Relaxed structures from a DFT study of interstitial Co at the 30° Shockley partial in Si (Fd-3m)

They can include metastable forms and reference structures, such as a clean host or a free molecule. Learned potentials proposed many of the starting structures, and made any amorphous part.

The defect in the perfect supercell (CoSi576, charge +3, net moment 2 μB), relaxed in r2SCAN:
577
Lattice="20.0042 -18.8602 0 20.0042 18.8602 0 0 0 15.3993" pbc="T T T"
Si 20.001 -16.504 0
Si 22.225 -15.718 0.001
Si 15.557 -13.359 0
Si 22.215 -13.36 0.004
Si 17.779 -12.573 0
Si 24.434 -12.564 0.021
Si 11.113 -10.216 0
Si 17.779 -10.216 0
Si 24.43 -10.208 0.006
Si 13.335 -9.432 0
Si 20.001 -9.429 0
Si 26.648 -9.407 0.017
Si 13.335 -7.074 -0.001
Si 20 -7.071 0.001
Si 26.657 -7.05 0.01
Si 8.89 -6.289 -0.001
Si 15.557 -6.288 -0.001
Si 22.221 -6.284 0.003
Si 28.879 -6.269 0.026
Si 8.89 -3.931 -0.001
Si 15.559 -3.93 -0.001
Si 22.224 -3.926 0.001
Si 28.891 -3.911 0.006
Si 35.561 -3.928 0.001
Si 4.444 -3.148 -0.001
Si 17.781 -3.145 -0.001
Si 24.447 -3.141 0.002
Si 31.118 -3.139 0.003
Si 4.441 -0.79 -0.001
Si 11.116 -0.791 -0.002
Si 17.783 -0.787 -0.001
Si 24.449 -0.783 0.001
Si 31.117 -0.781 0.002
Si 37.784 -0.786 0
Si -0.001 -0.001 0
Si 13.338 -0.005 -0.001
Si 20.005 0 0
Si 26.671 0.003 0.002
Si 33.341 0.002 0.001
Si 6.66 2.348 -0.001
Si 13.343 2.354 -0.001
Si 20.006 2.357 0
Si 26.672 2.361 0.001
Si 33.34 2.36 0.001
Si 22.228 3.144 0
Si 28.895 3.144 0.001
Si 35.563 3.143 0
Si 15.565 5.496 0.001
Si 22.228 5.501 0
Si 28.894 5.502 0
Si 11.148 6.221 0
Si 17.786 6.286 0
Si 24.45 6.287 0
Si 31.117 6.286 0
Si 17.785 8.643 0
Si 24.45 8.645 0
Si 11.14 8.726 0.026
Si 20.007 9.43 -0.001
Si 26.672 9.429 0
Si 13.334 11.789 0.002
Si 20.004 11.788 0
Si 26.671 11.787 0
Si 15.561 12.573 0.001
Si 22.227 12.573 0
Si 22.225 14.93 0
Si 17.782 15.716 0
Si 8.847 5.414 0.052
Si 18.892 -15.717 1.925
Si 18.887 -13.36 1.926
Si 25.543 -13.365 1.939
Si 14.447 -12.574 1.925
Si 21.109 -12.572 1.929
Si 14.446 -10.216 1.925
Si 21.108 -10.215 1.927
Si 27.782 -10.214 1.925
Si 10.002 -9.431 1.924
Si 16.669 -9.431 1.925
Si 23.328 -9.423 1.934
Si 10.001 -7.073 1.924
Si 16.668 -7.073 1.925
Si 23.33 -7.066 1.93
Si 30.005 -7.049 1.942
Si 12.224 -6.29 1.924
Si 18.89 -6.287 1.926
Si 25.55 -6.276 1.937
Si 32.232 -6.283 1.93
Si 5.555 -3.931 1.925
Si 12.225 -3.932 1.924
Si 18.892 -3.929 1.925
Si 25.557 -3.92 1.93
Si 32.23 -3.924 1.927
Si 7.778 -3.148 1.924
Si 14.447 -3.146 1.924
Si 21.114 -3.142 1.926
Si 27.779 -3.134 1.932
Si 34.453 -3.141 1.926
Si 1.109 -0.787 1.925
Si 7.778 -0.789 1.925
Si 14.45 -0.788 1.924
Si 21.115 -0.785 1.926
Si 27.782 -0.777 1.928
Si 34.452 -0.783 1.926
Si 3.332 -0.003 1.925
Si 10.004 -0.014 1.925
Si 16.672 -0.003 1.924
Si 23.337 0.001 1.926
Si 30.006 0.003 1.927
Si 36.675 0 1.925
Si 10.009 2.344 1.931
Si 3.33 2.354 1.925
Si 16.674 2.355 1.924
Si 23.339 2.359 1.925
Si 30.006 2.361 1.926
Si 36.673 2.358 1.925
Si 5.555 3.138 1.927
Si 12.225 3.142 1.919
Si 18.895 3.142 1.924
Si 25.561 3.145 1.926
Si 32.229 3.144 1.925
Si 18.896 5.5 1.926
Si 25.561 5.503 1.925
Si 32.228 5.502 1.925
Si 14.457 6.287 1.924
Si 21.118 6.287 1.925
Si 27.784 6.287 1.925
Si 14.458 8.643 1.933
Si 21.117 8.644 1.925
Si 27.783 8.645 1.925
Si 16.68 9.433 1.926
Si 23.339 9.43 1.924
Si 16.671 11.79 1.927
Si 23.337 11.788 1.925
Si 18.895 12.575 1.925
Si 25.56 12.572 1.924
Si 18.892 14.932 1.926
Si 21.115 15.716 1.925
Si 30.002 -9.406 1.95
Si 12.228 5.509 1.96
Si 7.759 6.28 1.952
Si 20.002 -16.504 3.85
Si 11.113 -10.216 3.85
Si 13.336 -9.432 3.849
Si 13.335 -7.074 3.849
Si 8.89 -6.289 3.849
Si 15.557 -6.288 3.849
Si 8.89 -3.931 3.849
Si 15.559 -3.93 3.849
Si 11.114 -3.15 3.849
Si 4.444 -3.146 3.85
Si 17.781 -3.144 3.85
Si 4.443 -0.788 3.85
Si 17.783 -0.787 3.849
Si -0.001 -0.001 3.85
Si 6.666 -0.005 3.85
Si 13.336 -0.002 3.846
Si 20.005 0 3.85
Si 13.339 2.359 3.848
Si 20.006 2.357 3.85
Si 8.888 3.136 3.848
Si 15.562 3.14 3.848
Si 35.562 3.143 3.85
Si 17.784 6.287 3.849
Si 24.45 6.287 3.85
Si 31.117 6.287 3.85
Si 24.45 8.645 3.849
Si 20.008 9.431 3.849
Si 26.672 9.429 3.849
Si 26.671 11.787 3.85
Si 22.227 12.573 3.85
Si 22.226 14.931 3.85
Si 22.224 -15.719 3.85
Si 15.556 -13.359 3.85
Si 22.218 -13.361 3.853
Si 17.778 -12.574 3.851
Si 24.438 -12.573 3.861
Si 17.778 -10.216 3.851
Si 24.445 -10.216 3.852
Si 20 -9.429 3.852
Si 26.668 -9.428 3.853
Si 20 -7.072 3.852
Si 26.669 -7.069 3.854
Si 22.221 -6.283 3.855
Si 28.888 -6.274 3.864
Si 22.224 -3.926 3.852
Si 28.893 -3.918 3.855
Si 35.564 -3.926 3.851
Si 24.446 -3.139 3.854
Si 31.118 -3.14 3.852
Si 11.116 -0.793 3.851
Si 24.448 -0.781 3.852
Si 31.118 -0.782 3.851
Si 37.785 -0.785 3.85
Si 26.671 0.005 3.853
Si 33.341 0.002 3.851
Si 6.665 2.353 3.851
Si 26.672 2.362 3.851
Si 33.34 2.359 3.85
Si 22.228 3.143 3.85
Si 28.895 3.145 3.85
Si 8.887 5.494 3.865
Si 15.562 5.497 3.853
Si 22.228 5.501 3.85
Si 28.895 5.503 3.85
Si 11.101 6.296 3.868
Si 17.786 8.644 3.851
Si 11.119 8.652 3.863
Si 13.341 9.436 3.85
Si 13.339 11.793 3.854
Si 20.004 11.788 3.85
Si 15.561 12.577 3.852
Si 17.782 15.718 3.85
Si 18.891 -15.718 5.775
Si 18.888 -13.36 5.776
Si 25.555 -13.362 5.78
Si 14.446 -12.574 5.775
Si 21.11 -12.574 5.777
Si 14.446 -10.217 5.775
Si 21.113 -10.216 5.776
Si 27.784 -10.217 5.774
Si 10.002 -9.431 5.774
Si 16.668 -9.431 5.775
Si 23.334 -9.428 5.777
Si 30.003 -9.422 5.779
Si 10.001 -7.073 5.774
Si 16.668 -7.073 5.775
Si 23.335 -7.071 5.778
Si 30.006 -7.065 5.782
Si 12.224 -6.291 5.774
Si 18.89 -6.287 5.776
Si 25.557 -6.284 5.779
Si 32.229 -6.282 5.777
Si 5.555 -3.931 5.774
Si 12.225 -3.933 5.774
Si 18.892 -3.929 5.775
Si 25.56 -3.926 5.777
Si 32.23 -3.925 5.777
Si 7.778 -3.147 5.774
Si 14.447 -3.144 5.772
Si 21.113 -3.142 5.776
Si 27.781 -3.137 5.779
Si 34.452 -3.141 5.776
Si 1.11 -0.787 5.774
Si 7.779 -0.79 5.774
Si 14.448 -0.786 5.772
Si 21.115 -0.784 5.775
Si 27.783 -0.78 5.777
Si 34.452 -0.783 5.775
Si 3.332 -0.002 5.774
Si 10.002 -0.007 5.772
Si 16.671 -0.002 5.773
Si 23.337 0.001 5.777
Si 30.006 0.002 5.776
Si 36.674 0 5.775
Si 3.331 2.355 5.774
Si 10.004 2.351 5.77
Si 16.673 2.355 5.774
Si 23.339 2.359 5.776
Si 30.006 2.36 5.775
Si 36.673 2.358 5.775
Si 5.553 3.14 5.775
Si 12.225 3.141 5.771
Si 18.894 3.143 5.774
Si 25.561 3.146 5.775
Si 32.229 3.144 5.775
Si 12.228 5.499 5.781
Si 18.894 5.5 5.775
Si 25.561 5.503 5.775
Si 32.228 5.502 5.775
Si 7.772 6.286 5.782
Si 14.45 6.287 5.774
Si 21.116 6.287 5.774
Si 27.784 6.287 5.775
Si 14.454 8.645 5.773
Si 21.118 8.645 5.774
Si 27.783 8.645 5.774
Si 16.675 9.432 5.774
Si 23.34 9.43 5.774
Si 16.672 11.79 5.776
Si 23.337 11.788 5.775
Si 18.894 12.575 5.775
Si 25.56 12.572 5.774
Si 18.893 14.932 5.775
Si 21.115 15.716 5.775
Si 20.002 -16.504 7.699
Si 22.224 -15.719 7.699
Si 15.556 -13.359 7.7
Si 22.221 -13.361 7.7
Si 17.779 -12.574 7.7
Si 24.443 -12.574 7.702
Si 11.112 -10.216 7.699
Si 17.779 -10.216 7.7
Si 24.447 -10.216 7.701
Si 13.335 -9.432 7.699
Si 20.002 -9.429 7.7
Si 26.668 -9.428 7.694
Si 13.335 -7.075 7.699
Si 20.001 -7.072 7.701
Si 26.671 -7.07 7.703
Si 8.89 -6.289 7.699
Si 15.557 -6.288 7.699
Si 22.223 -6.284 7.7
Si 28.892 -6.28 7.704
Si 8.89 -3.931 7.699
Si 15.558 -3.93 7.697
Si 22.225 -3.927 7.701
Si 28.894 -3.922 7.702
Si 35.564 -3.927 7.7
Si 4.444 -3.146 7.699
Si 11.113 -3.149 7.697
Si 17.781 -3.145 7.699
Si 24.448 -3.143 7.702
Si 31.117 -3.139 7.7
Si 4.444 -0.788 7.698
Si 11.116 -0.792 7.695
Si 17.783 -0.788 7.698
Si 24.449 -0.784 7.702
Si 31.118 -0.782 7.7
Si 37.785 -0.785 7.7
Si -0.001 -0.001 7.699
Si 6.667 -0.004 7.698
Si 13.336 -0.003 7.697
Si 20.004 0 7.699
Si 26.671 0.004 7.701
Si 33.341 0.002 7.7
Si 6.667 2.353 7.697
Si 13.339 2.356 7.696
Si 20.006 2.358 7.699
Si 26.672 2.362 7.7
Si 33.34 2.359 7.7
Si 8.89 3.136 7.692
Si 15.561 3.142 7.696
Si 22.228 3.144 7.699
Si 28.895 3.144 7.7
Si 35.563 3.143 7.7
Si 8.893 5.493 7.696
Si 15.561 5.499 7.698
Si 22.228 5.502 7.699
Si 28.894 5.502 7.7
Si 11.112 6.288 7.701
Si 17.783 6.287 7.699
Si 24.45 6.288 7.699
Si 31.117 6.286 7.7
Si 11.12 8.645 7.693
Si 17.787 8.645 7.697
Si 24.45 8.645 7.699
Si 13.341 9.433 7.694
Si 20.008 9.431 7.698
Si 26.672 9.429 7.699
Si 13.339 11.791 7.7
Si 20.005 11.789 7.7
Si 26.671 11.787 7.699
Si 15.561 12.576 7.7
Si 22.227 12.573 7.7
Si 22.226 14.931 7.699
Si 17.782 15.718 7.7
Si 18.892 -15.717 9.624
Si 18.888 -13.36 9.625
Si 25.555 -13.365 9.624
Si 14.446 -12.574 9.625
Si 21.11 -12.573 9.623
Si 14.446 -10.216 9.624
Si 21.111 -10.216 9.626
Si 27.795 -10.225 9.607
Si 10.001 -9.432 9.624
Si 16.668 -9.43 9.624
Si 23.333 -9.426 9.622
Si 30.01 -9.423 9.609
Si 10.001 -7.074 9.624
Si 16.668 -7.072 9.624
Si 23.333 -7.069 9.626
Si 30.008 -7.065 9.626
Si 12.224 -6.291 9.623
Si 18.89 -6.286 9.624
Si 25.556 -6.287 9.625
Si 32.231 -6.282 9.623
Si 5.555 -3.931 9.624
Si 12.225 -3.934 9.622
Si 18.892 -3.929 9.624
Si 25.56 -3.927 9.628
Si 32.23 -3.924 9.624
Si 7.778 -3.147 9.623
Si 14.447 -3.148 9.622
Si 21.113 -3.142 9.625
Si 27.78 -3.136 9.623
Si 34.453 -3.141 9.625
Si 1.11 -0.787 9.624
Si 7.778 -0.789 9.622
Si 14.45 -0.791 9.62
Si 21.115 -0.785 9.625
Si 27.782 -0.779 9.626
Si 34.452 -0.783 9.625
Si 3.332 -0.003 9.623
Si 10.003 -0.011 9.619
Si 16.672 -0.003 9.622
Si 23.337 0.001 9.625
Si 30.006 0.002 9.625
Si 36.675 0.001 9.624
Si 10.008 2.345 9.61
Si 3.33 2.355 9.623
Si 16.675 2.354 9.619
Si 23.338 2.359 9.625
Si 30.006 2.36 9.625
Si 36.673 2.358 9.625
Si 5.553 3.138 9.62
Si 12.226 3.14 9.62
Si 18.896 3.143 9.622
Si 25.56 3.145 9.625
Si 32.229 3.144 9.625
Si 12.228 5.5 9.623
Si 18.896 5.5 9.622
Si 25.56 5.503 9.625
Si 32.228 5.502 9.625
Si 7.773 6.279 9.612
Si 14.451 6.286 9.622
Si 21.118 6.287 9.624
Si 27.783 6.287 9.625
Si 14.459 8.644 9.613
Si 21.118 8.645 9.623
Si 27.783 8.644 9.624
Si 16.678 9.432 9.621
Si 23.34 9.43 9.624
Si 16.671 11.79 9.624
Si 23.337 11.788 9.624
Si 18.894 12.575 9.625
Si 25.56 12.572 9.624
Si 18.893 14.932 9.624
Si 21.116 15.716 9.624
Si 20.001 -16.504 11.549
Si 22.224 -15.719 11.547
Si 15.557 -13.359 11.55
Si 22.217 -13.362 11.549
Si 17.779 -12.573 11.549
Si 24.438 -12.571 11.541
Si 11.112 -10.216 11.549
Si 17.778 -10.216 11.549
Si 24.439 -10.216 11.55
Si 13.335 -9.432 11.549
Si 20 -9.429 11.549
Si 26.667 -9.437 11.514
Si 13.335 -7.074 11.549
Si 20 -7.071 11.55
Si 8.89 -6.29 11.549
Si 15.557 -6.288 11.549
Si 22.222 -6.284 11.55
Si 28.887 -6.273 11.542
Si 8.89 -3.932 11.548
Si 15.558 -3.93 11.548
Si 28.892 -3.915 11.549
Si 35.564 -3.926 11.549
Si 11.114 -3.152 11.546
Si 4.444 -3.146 11.549
Si 17.781 -3.144 11.549
Si 24.446 -3.141 11.55
Si 31.118 -3.14 11.549
Si 4.443 -0.788 11.548
Si 11.117 -0.795 11.542
Si 17.782 -0.787 11.548
Si 37.785 -0.785 11.549
Si 0 -0.001 11.549
Si 6.665 -0.005 11.548
Si 13.339 -0.01 11.544
Si 20.004 0 11.549
Si 33.341 0.002 11.55
Si 13.347 2.347 11.537
Si 6.664 2.354 11.545
Si 20.006 2.357 11.549
Si 33.34 2.36 11.55
Si 8.892 3.12 11.531
Si 15.566 3.137 11.544
Si 22.227 3.144 11.549
Si 35.563 3.143 11.549
Si 8.893 5.476 11.525
Si 15.568 5.494 11.541
Si 22.227 5.502 11.549
Si 28.894 5.502 11.55
Si 17.788 6.286 11.547
Si 24.449 6.287 11.55
Si 31.117 6.286 11.55
Si 17.787 8.643 11.545
Si 24.449 8.645 11.549
Si 11.133 8.652 11.523
Si 13.354 9.436 11.535
Si 20.009 9.431 11.548
Si 26.672 9.429 11.549
Si 13.337 11.793 11.548
Si 20.004 11.788 11.549
Si 26.671 11.787 11.549
Si 15.561 12.577 11.549
Si 22.227 12.573 11.549
Si 22.226 14.931 11.549
Si 17.783 15.718 11.549
Si 26.67 -7.07 11.554
Si 22.224 -3.926 11.55
Si 24.448 -0.783 11.55
Si 31.118 -0.781 11.55
Si 26.671 0.003 11.55
Si 26.672 2.361 11.55
Si 28.895 3.144 11.55
Si 11.113 6.286 11.551
Si 30.05 -9.342 13.423
Si 10.017 2.34 13.448
Si 7.75 6.204 13.449
Si 18.892 -15.717 13.474
Si 18.889 -13.359 13.475
Si 25.516 -13.351 13.488
Si 14.446 -12.574 13.474
Si 21.111 -12.573 13.475
Si 14.446 -10.216 13.474
Si 21.11 -10.215 13.474
Si 27.747 -10.149 13.472
Si 10.002 -9.431 13.474
Si 16.668 -9.431 13.474
Si 23.331 -9.425 13.474
Si 10.001 -7.073 13.474
Si 16.668 -7.073 13.474
Si 23.331 -7.068 13.476
Si 29.991 -7.003 13.491
Si 12.224 -6.29 13.474
Si 18.89 -6.286 13.474
Si 25.553 -6.283 13.475
Si 32.236 -6.278 13.476
Si 5.555 -3.931 13.473
Si 12.225 -3.932 13.473
Si 18.892 -3.929 13.474
Si 25.558 -3.924 13.475
Si 32.231 -3.918 13.476
Si 7.778 -3.148 13.473
Si 14.447 -3.146 13.473
Si 21.113 -3.142 13.475
Si 27.78 -3.138 13.476
Si 34.455 -3.139 13.475
Si 1.11 -0.785 13.474
Si 7.778 -0.79 13.472
Si 14.45 -0.788 13.473
Si 21.115 -0.785 13.475
Si 27.782 -0.78 13.476
Si 34.452 -0.781 13.475
Si 3.335 -0.001 13.473
Si 10.005 -0.018 13.468
Si 16.672 -0.003 13.473
Si 23.337 0.001 13.475
Si 30.006 0.002 13.475
Si 36.675 0.001 13.474
Si 3.33 2.359 13.474
Si 16.674 2.355 13.472
Si 23.338 2.359 13.475
Si 30.006 2.36 13.475
Si 36.673 2.359 13.475
Si 5.558 3.142 13.472
Si 12.239 3.121 13.463
Si 18.895 3.142 13.473
Si 25.56 3.145 13.475
Si 32.229 3.144 13.475
Si 12.249 5.478 13.457
Si 18.895 5.5 13.474
Si 25.561 5.503 13.475
Si 32.228 5.502 13.475
Si 14.467 6.279 13.468
Si 21.117 6.287 13.474
Si 27.783 6.287 13.475
Si 14.462 8.635 13.454
Si 21.117 8.644 13.474
Si 27.783 8.645 13.474
Si 16.681 9.431 13.471
Si 23.339 9.43 13.474
Si 16.671 11.789 13.474
Si 23.337 11.788 13.474
Si 18.895 12.574 13.474
Si 25.56 12.571 13.474
Si 18.893 14.932 13.474
Si 21.116 15.717 13.474
Co 9.445 7.466 14.434
Si 11.114 -3.149 15.398
Si 6.665 -0.011 15.398
Si 8.904 3.074 15.382
Si 15.565 3.139 15.397
Si 13.38 9.422 15.386
